Relaxed crystal structures

BaZn2F6 (P-31m), relaxed in r2SCAN:
{"group": "P-31m", "cell": {"a": 5.37, "c": 5.565}, "sites": [["Ba", "1a", 0, 0, 0], ["Zn", "2d", "1/3", "2/3", 0.5], ["F", "6k", 0.3799, 0, 0.2948]]}

BaCd2Cl6 (P-31m), relaxed in r2SCAN:
{"group": "P-31m", "cell": {"a": 6.811, "c": 6.66}, "sites": [["Ba", "1a", 0, 0, 0], ["Cd", "2d", "1/3", "2/3", 0.5], ["Cl", "6k", 0.3667, 0, 0.2742]]}

BaSn2Br6 (P-31m), relaxed in r2SCAN:
{"group": "P-31m", "cell": {"a": 7.58, "c": 7.028}, "sites": [["Ba", "1a", 0, 0, 0], ["Sn", "2d", "1/3", "2/3", 0.5], ["Br", "6k", 0.3554, 0, 0.2564]]}

BaPb2Cl6 (P-31m), relaxed in r2SCAN:
{"group": "P-31m", "cell": {"a": 7.411, "c": 6.62}, "sites": [["Ba", "1a", 0, 0, 0], ["Pb", "2d", "1/3", "2/3", 0.5], ["Cl", "6k", 0.3479, 0, 0.2582]]}

BaCa2Br6 (P-31m), relaxed in r2SCAN:
{"group": "P-31m", "cell": {"a": 7.444, "c": 6.934}, "sites": [["Ba", "1a", 0, 0, 0], ["Ca", "2d", "1/3", "2/3", 0.5], ["Br", "6k", 0.3593, 0, 0.2644]]}

BaSr2Br6 (P-31m), relaxed in r2SCAN:
{"group": "P-31m", "cell": {"a": 7.827, "c": 6.856}, "sites": [["Ba", "1a", 0, 0, 0], ["Sr", "2d", "1/3", "2/3", 0.5], ["Br", "6k", 0.3485, 0, 0.2564]]}
